Relaxed structures from a DFT study of the Ga vacancy at the Ga core of the 30° Shockley partial in GaAs (F-43m)

They can include metastable forms and reference structures, such as a clean host or a free molecule. Learned potentials proposed many of the starting structures, and made any amorphous part.

The defect in the dipole's cell (As288Ga287, charge +1), relaxed in r2SCAN:
575
Lattice="21.4436 -19.6645 0.9696 20.3312 19.6645 -0.8532 0 0 16.0337" pbc="T T T"
As 12.497 9.405 -0.347
Ga 28.733 10.219 -0.28
As 17.202 6.136 -0.169
Ga 26.464 6.951 -0.181
As 19.492 9.4 -0.161
As 26.431 9.399 -0.197
Ga 14.827 10.228 -0.238
Ga 21.808 10.212 -0.151
As 14.844 12.695 -0.236
Ga 17.177 13.502 -0.153
Ga 24.117 13.481 -0.153
Ga 17.271 3.686 -0.095
Ga 24.225 3.673 -0.057
As 24.162 6.126 -0.125
Ga 19.522 6.947 -0.134
As 21.806 12.667 -0.131
As 24.136 15.935 -0.089
As 17.232 15.964 -0.092
As 21.924 2.856 -0.036
Ga 19.566 16.787 -0.049
As 19.754 -0.408 0.096
As 26.682 -0.42 0.134
Ga 15.227 0.417 0.072
Ga 22.061 0.405 0.091
As 17.576 -3.675 0.223
As 24.548 -3.689 0.247
Ga 19.883 -2.86 0.2
As 12.979 -0.452 0.152
Ga 12.996 -2.913 0.291
Ga 26.866 -2.87 0.279
As 29.296 -6.947 0.425
As 31.63 -3.61 0.422
Ga 10.736 -6.298 0.467
Ga 31.622 -6.088 0.52
As 10.763 -3.89 0.474
As 8.4 -7.009 0.596
Ga 6.101 -2.899 0.713
Ga 33.985 -2.87 0.778
As 6.136 -0.426 0.851
Ga 3.896 0.444 0.947
As 34.249 -0.398 1.017
As 41.149 -0.409 1.053
Ga 38.838 0.427 1.066
As 4.22 2.885 1.191
Ga 6.583 3.685 1.265
Ga 34.526 3.771 1.407
As 6.638 6.142 1.374
Ga 32.163 0.66 1.49
As 34.532 6.208 1.498
As 32.204 3.045 1.622
Ga 8.984 6.923 1.569
Ga 11.33 10.24 1.634
As 11.434 2.81 1.692
As 13.695 6.13 1.735
Ga 29.916 6.996 1.689
As 29.901 9.436 1.709
As 9.583 -0.616 1.764
Ga 13.751 3.675 1.814
As 27.627 6.149 1.823
Ga 16.022 6.95 1.816
As 16.002 9.409 1.781
Ga 18.327 10.22 1.837
Ga 25.275 10.208 1.816
As 25.266 12.659 1.834
As 18.446 2.861 1.936
Ga 27.676 3.698 1.855
As 20.688 6.128 1.882
Ga 23 6.941 1.875
As 22.966 9.394 1.851
As 18.337 12.678 1.852
Ga 20.659 13.493 1.88
As 20.704 15.95 1.946
Ga 23.022 16.779 1.94
As 25.391 2.86 1.96
Ga 20.757 3.676 1.954
Ga 21.036 -15.954 2.147
As 16.298 -0.41 2.132
As 23.236 -0.417 2.117
As 30.121 -0.413 2.125
Ga 11.77 0.397 2.083
Ga 18.599 0.413 2.099
Ga 25.53 0.411 2.109
As 18.715 -16.781 2.159
As 21.105 -13.499 2.236
As 21.056 -3.68 2.215
Ga 16.422 -2.862 2.229
Ga 23.369 -2.869 2.229
Ga 16.508 -12.655 2.284
Ga 23.427 -12.682 2.257
As 16.508 -10.208 2.324
As 23.454 -10.224 2.294
Ga 18.819 -9.396 2.287
Ga 25.78 -9.414 2.345
As 25.777 -6.955 2.328
As 18.798 -6.945 2.279
Ga 21.11 -6.132 2.271
As 14.127 -3.697 2.311
As 28.075 -3.677 2.325
Ga 14.165 -6.149 2.352
Ga 28.104 -6.14 2.403
Ga 9.559 -3.005 2.404
Ga 30.412 -2.861 2.38
As 30.451 -10.266 2.501
Ga 11.881 -9.427 2.461
As 11.868 -6.987 2.494
As 32.791 -6.948 2.556
Ga 7.239 -6.2 2.614
Ga 35.129 -6.156 2.736
As 7.254 -3.755 2.663
Ga 7.488 0.416 2.741
As 35.173 -3.688 2.79
Ga 37.524 -2.884 2.891
As 2.81 -0.42 2.948
Ga 0.521 0.426 2.983
As 37.694 -0.416 3.075
Ga 35.429 0.481 3.065
As 7.798 2.827 3.259
As 35.611 2.919 3.401
Ga 33.394 6.993 3.534
Ga 10.174 3.584 3.617
As 10.166 6.068 3.606
Ga 31.053 3.784 3.674
As 31.08 6.213 3.684
Ga 12.497 6.925 3.714
As 12.497 9.399 3.665
Ga 28.742 10.23 3.726
As 17.196 6.131 3.839
Ga 26.468 6.956 3.83
As 19.492 9.401 3.846
As 26.438 9.406 3.812
Ga 14.829 10.216 3.774
As 14.848 12.681 3.782
As 14.938 2.857 3.863
As 28.813 2.894 3.896
Ga 17.264 3.676 3.917
As 24.166 6.131 3.885
Ga 19.518 6.944 3.875
Ga 21.81 10.215 3.856
As 21.816 12.673 3.875
Ga 17.179 13.491 3.858
Ga 24.131 13.493 3.853
As 17.229 15.951 3.923
As 24.178 15.952 3.916
As 21.933 2.858 3.974
Ga 24.232 3.68 3.954
Ga 19.561 16.778 3.962
As 22.179 -16.78 4.143
As 19.786 -0.413 4.103
As 26.708 -0.422 4.142
Ga 15.073 0.413 4.104
Ga 22.081 0.408 4.104
Ga 28.979 0.461 4.111
Ga 24.512 -15.952 4.169
Ga 17.598 -15.941 4.186
Ga 19.958 -12.671 4.249
As 17.59 -3.684 4.231
Ga 19.893 -2.864 4.21
As 12.745 -0.431 4.205
As 17.643 -13.487 4.275
As 24.583 -13.498 4.264
Ga 26.916 -12.69 4.336
As 19.972 -10.216 4.288
Ga 15.356 -9.406 4.342
Ga 22.291 -9.403 4.294
As 15.335 -6.959 4.34
As 22.277 -6.948 4.284
Ga 17.64 -6.136 4.285
Ga 24.6 -6.141 4.317
As 24.553 -3.684 4.256
Ga 12.949 -2.879 4.303
Ga 26.877 -2.877 4.299
As 13.054 -10.238 4.427
As 26.95 -10.229 4.364
As 29.295 -6.949 4.436
Ga 29.285 -9.423 4.478
Ga 10.676 -6.133 4.485
Ga 31.627 -6.113 4.533
As 10.643 -3.655 4.497
As 31.642 -3.624 4.457
As 8.39 -6.988 4.606
Ga 6.169 -2.901 4.715
Ga 34.004 -2.891 4.8
As 6.403 -0.436 4.809
Ga 4.073 0.419 4.918
As 34.273 -0.415 5.069
As 41.133 -0.42 5.077
Ga 38.851 0.432 5.11
As 4.245 2.874 5.189
Ga 6.596 3.675 5.258
As 6.647 6.136 5.371
Ga 34.548 3.791 5.458
As 34.541 6.22 5.529
Ga 32.223 0.663 5.641
Ga 8.988 6.923 5.571
Ga 11.332 10.238 5.644
As 11.392 2.787 5.723
As 32.232 3.046 5.693
As 13.683 6.113 5.75
Ga 29.919 6.989 5.714
As 29.903 9.429 5.713
Ga 13.731 3.65 5.832
As 27.627 6.149 5.835
Ga 16.014 6.938 5.826
As 15.999 9.398 5.792
Ga 18.326 10.213 5.845
Ga 25.272 10.204 5.825
As 25.259 12.653 5.848
As 18.452 2.862 5.942
Ga 27.67 3.702 5.91
As 20.689 6.128 5.89
Ga 23 6.94 5.886
As 22.964 9.392 5.86
As 18.34 12.672 5.862
Ga 20.662 13.491 5.885
As 20.711 15.949 5.949
Ga 23.03 16.784 5.936
As 25.39 2.856 5.975
Ga 20.762 3.677 5.962
As 16.319 -0.416 6.082
As 23.247 -0.416 6.131
Ga 18.614 0.413 6.078
Ga 25.547 0.408 6.134
As 18.719 -16.777 6.176
Ga 21.04 -15.947 6.158
As 21.104 -13.493 6.247
As 21.06 -3.678 6.229
Ga 16.422 -2.867 6.223
Ga 23.375 -2.869 6.243
As 30.157 -0.408 6.179
Ga 16.52 -12.651 6.302
Ga 23.425 -12.673 6.267
As 16.511 -10.204 6.34
As 23.454 -10.218 6.303
Ga 18.822 -9.394 6.3
As 25.779 -6.951 6.338
As 18.799 -6.942 6.293
Ga 14.169 -6.155 6.345
Ga 21.113 -6.131 6.284
As 14.129 -3.703 6.289
As 28.077 -3.678 6.344
Ga 11.635 0.387 6.278
Ga 11.885 -9.439 6.434
Ga 25.781 -9.411 6.357
As 11.871 -6.998 6.433
Ga 28.108 -6.144 6.418
Ga 30.413 -2.875 6.415
As 30.452 -10.266 6.509
As 32.792 -6.95 6.573
Ga 7.232 -6.211 6.635
Ga 9.527 -3.003 6.621
As 7.228 -3.771 6.71
Ga 35.133 -6.162 6.751
As 35.178 -3.695 6.814
Ga 37.531 -2.888 6.908
As 2.852 -0.412 6.894
Ga 7.349 0.436 6.939
Ga 0.56 0.428 6.955
As 37.705 -0.42 7.102
Ga 35.443 0.478 7.143
As 9.519 -0.61 7.252
As 7.76 2.854 7.286
As 35.623 2.916 7.435
Ga 10.152 3.603 7.639
As 10.158 6.081 7.618
Ga 33.392 7.016 7.567
As 31.083 6.215 7.709
Ga 12.492 6.93 7.724
As 12.496 9.403 7.676
Ga 28.735 10.213 7.737
Ga 31.068 3.783 7.76
As 17.201 6.137 7.848
Ga 26.464 6.947 7.849
As 26.432 9.394 7.821
Ga 14.83 10.217 7.783
As 14.851 12.681 7.796
As 14.958 2.854 7.87
As 28.825 2.892 7.928
Ga 17.271 3.686 7.921
As 24.163 6.124 7.894
Ga 19.521 6.947 7.883
As 19.491 9.401 7.856
Ga 21.807 10.213 7.865
As 21.805 12.667 7.886
Ga 17.183 13.491 7.866
Ga 24.116 13.483 7.863
As 17.243 15.95 7.935
As 24.136 15.937 7.928
As 21.93 2.855 7.984
Ga 24.232 3.672 7.975
Ga 19.575 16.782 7.97
As 22.189 -16.779 8.147
As 19.764 -0.407 8.116
Ga 15.225 0.416 8.089
Ga 22.076 0.405 8.122
Ga 24.521 -15.954 8.169
Ga 17.608 -15.94 8.208
As 17.577 -3.676 8.24
Ga 19.885 -2.859 8.218
As 12.977 -0.453 8.168
As 26.728 -0.419 8.162
Ga 29.001 0.461 8.188
As 17.648 -13.487 8.293
As 24.587 -13.498 8.264
Ga 19.961 -12.67 8.263
Ga 26.923 -12.698 8.339
As 19.977 -10.216 8.299
Ga 22.294 -9.402 8.306
As 22.282 -6.947 8.294
Ga 17.632 -6.128 8.296
Ga 24.603 -6.138 8.329
As 24.559 -3.681 8.267
Ga 12.994 -2.914 8.307
Ga 26.884 -2.875 8.326
As 13.037 -10.204 8.442
As 26.953 -10.233 8.371
Ga 15.349 -9.397 8.355
As 15.323 -6.947 8.351
Ga 29.286 -9.423 8.488
As 29.296 -6.949 8.45
Ga 10.734 -6.299 8.482
Ga 31.627 -6.106 8.549
As 10.762 -3.891 8.489
As 31.644 -3.619 8.482
As 8.4 -7.014 8.611
Ga 6.101 -2.898 8.729
Ga 34.011 -2.877 8.822
As 6.136 -0.424 8.866
Ga 3.896 0.445 8.964
As 34.296 -0.42 9.121
As 41.193 -0.415 9.074
Ga 38.902 0.431 9.121
As 4.219 2.886 9.208
Ga 6.583 3.686 9.281
As 6.637 6.143 9.391
Ga 34.552 3.769 9.506
As 34.545 6.208 9.543
Ga 8.983 6.925 9.587
As 11.433 2.811 9.709
Ga 29.918 6.994 9.74
As 29.902 9.435 9.726
Ga 11.328 10.248 9.655
As 9.581 -0.616 9.778
Ga 32.277 0.655 9.825
As 32.238 3.049 9.765
Ga 13.75 3.675 9.831
As 13.694 6.13 9.754
As 27.63 6.144 9.848
Ga 16.022 6.949 9.834
As 16.002 9.407 9.802
Ga 25.274 10.209 9.832
As 25.265 12.659 9.85
As 20.687 6.129 9.898
Ga 22.999 6.942 9.895
As 22.965 9.394 9.868
Ga 18.327 10.219 9.856
As 18.338 12.676 9.876
Ga 20.659 13.492 9.898
As 18.446 2.861 9.951
As 25.401 2.855 9.988
Ga 20.758 3.676 9.972
Ga 27.687 3.694 9.956
As 20.705 15.948 9.968
Ga 23.023 16.778 9.959
As 16.297 -0.409 10.147
As 23.271 -0.412 10.139
Ga 11.768 0.397 10.1
Ga 18.598 0.413 10.114
As 18.727 -16.776 10.195
Ga 21.044 -15.95 10.169
As 21.062 -3.676 10.231
Ga 16.422 -2.861 10.245
As 30.17 -0.395 10.238
Ga 25.583 0.407 10.169
As 21.11 -13.495 10.257
Ga 23.431 -12.679 10.275
Ga 16.516 -12.65 10.317
As 16.513 -10.203 10.345
As 23.456 -10.221 10.312
Ga 18.823 -9.392 10.307
As 25.78 -6.95 10.347
As 18.801 -6.941 10.297
Ga 21.114 -6.128 10.29
As 14.127 -3.696 10.327
Ga 23.376 -2.864 10.252
Ga 25.782 -9.41 10.364
Ga 14.165 -6.148 10.368
Ga 28.106 -6.133 10.43
As 28.084 -3.67 10.362
Ga 9.559 -3.004 10.42
As 30.451 -10.264 10.521
Ga 11.881 -9.425 10.481
As 11.868 -6.985 10.508
Ga 30.426 -2.859 10.454
As 32.788 -6.94 10.59
Ga 7.238 -6.199 10.627
As 7.253 -3.754 10.679
Ga 35.129 -6.148 10.759
As 35.173 -3.691 10.835
Ga 7.487 0.416 10.759
Ga 37.525 -2.885 10.911
As 2.822 -0.421 10.97
Ga 0.536 0.426 11.014
As 37.75 -0.426 11.092
Ga 35.473 0.404 11.254
As 7.797 2.828 11.276
As 35.623 2.89 11.478
Ga 10.174 3.585 11.634
As 10.166 6.07 11.624
Ga 33.386 7.009 11.574
As 31.082 6.215 11.718
Ga 12.496 6.928 11.731
As 12.497 9.402 11.683
Ga 28.739 10.236 11.742
As 26.437 9.408 11.827
Ga 14.827 10.222 11.793
As 14.845 12.686 11.804
As 14.938 2.857 11.879
As 28.86 2.88 11.945
Ga 17.263 3.676 11.933
Ga 31.126 3.784 11.893
As 17.196 6.131 11.857
As 24.166 6.13 11.9
Ga 19.518 6.945 11.893
Ga 26.468 6.958 11.855
As 19.492 9.401 11.865
Ga 21.81 10.216 11.874
As 21.816 12.673 11.894
Ga 17.176 13.496 11.879
Ga 24.131 13.493 11.87
As 17.224 15.952 11.948
As 24.178 15.951 11.935
As 21.932 2.858 11.988
Ga 24.232 3.678 11.978
Ga 19.554 16.777 11.982
As 19.788 -0.411 12.114
Ga 15.072 0.414 12.119
Ga 22.083 0.408 12.114
As 22.184 -16.779 12.165
Ga 24.514 -15.951 12.188
Ga 17.579 -15.941 12.222
As 17.591 -3.681 12.246
Ga 19.894 -2.863 12.225
As 12.744 -0.43 12.221
As 26.794 -0.396 12.19
As 17.65 -13.486 12.302
As 24.585 -13.497 12.282
Ga 19.959 -12.668 12.271
As 19.976 -10.213 12.307
Ga 22.292 -9.399 12.312
As 22.281 -6.944 12.302
Ga 17.642 -6.132 12.302
Ga 24.602 -6.133 12.337
As 24.559 -3.676 12.273
Ga 12.949 -2.878 12.319
Ga 26.88 -2.852 12.336
Ga 29.127 0.445 12.341
Ga 26.917 -12.687 12.354
As 13.056 -10.224 12.445
As 26.952 -10.226 12.381
Ga 15.357 -9.399 12.362
As 15.337 -6.953 12.356
Ga 29.285 -9.413 12.497
As 29.298 -6.941 12.456
Ga 10.676 -6.13 12.5
As 10.643 -3.652 12.513
As 31.658 -3.584 12.511
As 8.389 -6.983 12.619
Ga 31.618 -6.058 12.555
Ga 6.169 -2.902 12.732
Ga 34.027 -2.697 12.797
As 6.405 -0.437 12.829
Ga 4.075 0.418 12.943
As 33.921 -0.248 12.976
As 41.141 -0.423 13.103
Ga 38.858 0.419 13.143
As 4.246 2.874 13.208
Ga 6.597 3.676 13.276
As 6.647 6.137 13.388
Ga 34.386 3.783 13.481
As 34.537 6.217 13.547
Ga 8.988 6.926 13.587
As 32.244 2.699 13.705
As 11.393 2.787 13.74
Ga 29.917 7.013 13.728
As 29.898 9.448 13.729
Ga 11.33 10.252 13.658
Ga 13.732 3.651 13.848
As 13.683 6.114 13.766
As 27.629 6.149 13.849
Ga 16.014 6.94 13.844
As 15.999 9.401 13.809
Ga 25.273 10.206 13.841
Ga 27.68 3.694 13.927
As 20.689 6.129 13.906
Ga 23 6.941 13.901
As 22.965 9.393 13.876
Ga 18.325 10.216 13.864
As 18.338 12.674 13.881
As 25.26 12.654 13.864
Ga 20.66 13.492 13.904
As 18.45 2.862 13.957
As 25.391 2.856 13.989
Ga 20.759 3.677 13.976
As 20.708 15.949 13.969
Ga 23.027 16.784 13.955
As 16.319 -0.415 14.096
As 23.237 -0.416 14.139
Ga 18.612 0.413 14.089
Ga 25.537 0.402 14.131
As 18.723 -16.783 14.197
Ga 21.035 -15.949 14.179
As 21.057 -3.679 14.244
Ga 16.423 -2.866 14.238
As 21.106 -13.494 14.265
Ga 16.505 -12.65 14.319
Ga 23.425 -12.673 14.284
As 23.454 -10.218 14.32
Ga 18.82 -9.392 14.317
As 18.799 -6.941 14.31
Ga 21.111 -6.131 14.3
As 14.129 -3.7 14.305
Ga 23.37 -2.868 14.256
As 30.505 -0.251 14.289
Ga 11.636 0.387 14.296
As 16.511 -10.202 14.357
Ga 11.882 -9.428 14.45
Ga 25.779 -9.407 14.373
As 11.871 -6.989 14.449
As 25.78 -6.949 14.355
Ga 14.169 -6.151 14.361
Ga 28.106 -6.123 14.431
As 28.089 -3.666 14.356
Ga 30.377 -2.691 14.411
As 30.453 -10.263 14.524
As 32.788 -6.937 14.582
Ga 9.528 -3.003 14.639
Ga 7.233 -6.211 14.652
As 7.23 -3.771 14.727
Ga 35.119 -6.122 14.754
As 35.161 -3.656 14.799
Ga 37.506 -2.86 14.919
As 2.849 -0.413 14.917
Ga 35.285 0.464 14.946
Ga 0.554 0.424 14.979
Ga 7.351 0.435 14.958
As 37.611 -0.393 15.088
As 9.521 -0.61 15.271
As 7.761 2.854 15.303
As 35.595 2.899 15.402
Ga 31.109 3.775 15.56
As 10.158 6.081 15.634
Ga 33.37 7.028 15.557
Ga 10.153 3.603 15.655
As 31.072 6.214 15.708
Ga 12.493 6.932 15.739
As 14.959 2.855 15.886
As 28.849 2.875 15.919
Ga 28.966 0.396 16.019
As 22.189 -16.782 16.165
Ga 17.568 -15.951 16.21
Ga 24.52 -15.954 16.187
As 17.642 -13.495 16.302
As 24.587 -13.499 16.282
Ga 19.952 -12.675 16.277
As 19.973 -10.22 16.314
Ga 22.289 -9.406 16.321
As 22.277 -6.952 16.31
Ga 17.631 -6.128 16.312
Ga 24.596 -6.142 16.342
Ga 26.922 -12.698 16.356
As 26.953 -10.233 16.386
Ga 15.346 -9.393 16.368
As 15.323 -6.944 16.368
As 13.034 -10.194 16.456
Ga 29.285 -9.42 16.502
